Relaxed structures from a DFT study of the recoil ejection of SiCl3 from the surface of initially bare Si(100), with buckled dimers (p(2×2)), then modified (added HCl: 6.8 per nm²)

They can include metastable forms, forms that only their symmetry keeps from distorting, and reference structures, such as a clean host or a free molecule. Many lattices were held, and may come from another functional. Learned potentials proposed many of the starting structures, and made any amorphous part.

A slab (8 Cl, 24 H and 56 Si atoms), relaxed in r2SCAN with the first 32 atoms held:
88
Lattice="10.8715 0 0 0 10.8715 0 0 0 26.2" pbc="T T F"
H 0.814 0.797 2.007
H 6.227 0.815 2
H 1.92 1.904 2.007
H 7.338 1.927 2
H 3.515 3.532 2.007
H 8.969 3.509 2
H 4.622 4.638 2.007
H 10.08 4.62 2
H 6.25 6.233 2.007
H 0.791 6.251 2
H 7.356 7.339 2.007
H 1.903 7.362 2
H 3.533 8.945 2
H 8.951 8.968 2.007
H 4.644 10.056 2
H 10.057 10.074 2.007
Si 0 0 2.929
Si 5.436 0 2.929
Si 2.718 2.718 2.929
Si 8.154 2.718 2.929
Si 0 5.436 2.929
Si 5.436 5.436 2.929
Si 2.718 8.154 2.929
Si 8.154 8.154 2.929
Si 4.077 1.359 4.287
Si 9.513 1.359 4.287
Si 1.359 4.077 4.287
Si 6.795 4.077 4.287
Si 4.077 6.795 4.287
Si 9.513 6.795 4.287
Si 1.359 9.513 4.287
Si 6.795 9.513 4.287
Si 5.44 2.715 5.638
Si 10.842 2.748 5.642
Si 2.723 5.432 5.649
Si 8.175 5.414 5.642
Si 0.004 8.15 5.638
Si 5.406 8.183 5.642
Si 2.74 10.85 5.642
Si 8.159 10.867 5.649
Si 1.355 1.363 6.909
Si 6.791 6.799 6.909
Si 6.795 1.363 7.004
Si 4.087 4.068 6.999
Si 1.359 6.799 7.004
Si 9.523 9.504 6.999
Si 9.508 4.081 7.085
Si 4.072 9.516 7.085
Si 0.041 0.036 8.292
Si 2.681 2.68 8.289
Si 5.476 5.472 8.292
Si 8.117 8.115 8.29
Si 5.458 0.048 8.422
Si 8.109 2.695 8.429
Si 0.023 5.484 8.422
Si 2.674 8.131 8.43
Si 9.496 1.263 9.694
Si 4.034 1.416 9.732
Si 1.44 4.087 9.689
Si 6.732 4.116 9.738
Si 4.06 6.698 9.695
Si 9.47 6.852 9.733
Si 6.875 9.524 9.689
Si 1.296 9.552 9.739
H 0.631 3.288 10.628
H 6.066 8.724 10.627
H 10.28 2.045 10.671
H 4.845 7.479 10.672
Si 3.22 4.919 10.931
Si 8.655 10.355 10.931
Si 4.932 3.211 10.959
Si 10.367 8.648 10.96
Si 8.293 5.294 11.053
Si 2.856 10.73 11.053
H 9.31 4.273 11.449
H 3.874 9.71 11.451
H 5.298 2.832 12.341
H 10.732 8.269 12.343
Cl 8.106 0.084 12.834
Cl 2.671 5.517 12.836
Si 2.194 0.56 13.187
Cl 0.852 2.092 13.231
Si 7.634 5.996 13.187
Cl 6.303 7.538 13.23
Cl 3.859 1.148 14.214
Cl 6.808 4.428 14.199
Cl 9.303 6.571 14.215
Cl 1.382 9.857 14.2
